Relaxed crystal structures

(NO2)IrF6 (P2/m), relaxed in r2SCAN+rVV10:
{"group": "P2/m", "cell": {"a": 4.651, "b": 5.628, "c": 4.743, "beta": 91.08}, "sites": [["Ir", "1a", 0, 0, 0], ["N", "1h", 0.5, 0.5, 0.5], ["O", "2n", 0.3164, 0.5, 0.3453], ["F", "2m", 0.253, 0, 0.3058], ["F", "4o", 0.217, 0.2468, 0.8288]]}

IrO3 (R-3c), relaxed in r2SCAN+rVV10:
{"group": "R-3c", "cell": {"a": 4.779, "c": 12.695}, "sites": [["Ir", "6b", 0, 0, 0], ["O", "18e", 0.6609, 0, 0.25]]}

IrOF4 (C2/c), relaxed in r2SCAN+rVV10:
{"group": "C2/c", "cell": {"a": 9.381, "b": 4.931, "c": 7.007, "beta": 112.03}, "sites": [["Ir", "4a", 0, 0, 0], ["O", "4e", 0, 0.8743, 0.25], ["F", "8f", 0.1922, 0.1553, 0.1374], ["F", "8f", 0.9073, 0.318, 0.0365]]}

IrOF4 (C2/c), relaxed in HSE06+D3:
{"group": "C2/c", "cell": {"a": 9.808, "b": 5.221, "c": 7.049, "beta": 111.47}, "sites": [["Ir", "4a", 0, 0, 0], ["O", "4e", 0, 0.8908, 0.25], ["F", "8f", 0.1815, 0.1471, 0.1284], ["F", "8f", 0.9124, 0.3016, 0.0283]]}

K2IrO3 (Immm), relaxed in r2SCAN+rVV10:
{"group": "Immm", "cell": {"a": 3.997, "b": 3.782, "c": 13.234}, "sites": [["Ir", "2a", 0, 0, 0], ["O", "2d", 0, 0.5, 0], ["O", "4i", 0, 0, 0.1414], ["K", "4i", 0, 0, 0.3441]]}

Sr3Ir2O9 (C2), relaxed in r2SCAN+rVV10:
{"group": "C2", "cell": {"a": 9.536, "b": 5.513, "c": 7.417, "beta": 116.02}, "sites": [["Sr", "2a", 0, 0, 0], ["Sr", "4c", 0.2129, 0.0026, 0.6335], ["Ir", "4c", 0.1076, 0.499, 0.8199], ["O", "2a", 0, 0.4638, 0], ["O", "4c", 0.0183, 0.7628, 0.3067], ["O", "4c", 0.0306, 0.2705, 0.3424], ["O", "4c", 0.2259, 0.5254, 0.6791], ["O", "4c", 0.2437, 0.2144, 0.9659]]}
